Relaxed surfaces of ZrTiMn2 (Fm-3m)

Miller indices refer to the conventional cell with roughly a = 6.2 Å. A slab's termination, or an adsorbate's site, needn't be the most stable one. Unless it was free, the lattice is the bulk crystal's, which may come from another functional.

A (100) slab (8 Mn, 4 Ti and 4 Zr atoms, net moment 15.7 μB), relaxed in r2SCAN with the first 8 atoms held:
16
Lattice="4.564 0 0 0 4.564 0 0 0 26.2952" pbc="T T F"
Mn 2.282 0 10.727
Mn 0 2.282 10.727
Zr 0 0 12.341
Ti 2.282 2.282 12.341
Mn 2.282 0 13.954
Mn 0 2.282 13.954
Ti 0 0 15.568
Zr 2.282 2.282 15.568
Mn 2.282 0 7.443
Mn 0 2.282 7.443
Ti 0 0 9.071
Zr 2.282 2.282 9.177
Mn 2.282 0 17.155
Mn 0 2.282 17.155
Ti 2.282 2.282 18.53
Zr 0 0 18.65

A (110) slab (10 Mn, 5 Ti and 5 Zr atoms, net moment 20 μB), relaxed in r2SCAN:
20
Lattice="4.564 0 0 0 6.4544 0 0 0 24.1279" pbc="T T F"
Zr 0 0 7.287
Ti 0 3.227 7.629
Mn 2.282 1.674 7.734
Mn 2.282 4.78 7.734
Mn 0 1.502 9.617
Mn 0 4.953 9.617
Ti 2.282 0 9.778
Zr 2.282 3.227 10.018
Zr 0 0 12.064
Mn 2.282 1.416 12.064
Ti 0 3.227 12.064
Mn 2.282 5.039 12.064
Zr 2.282 3.227 14.11
Ti 2.282 0 14.35
Mn 0 1.502 14.511
Mn 0 4.953 14.511
Mn 2.282 1.674 16.394
Mn 2.282 4.78 16.394
Ti 0 3.227 16.499
Zr 0 0 16.841
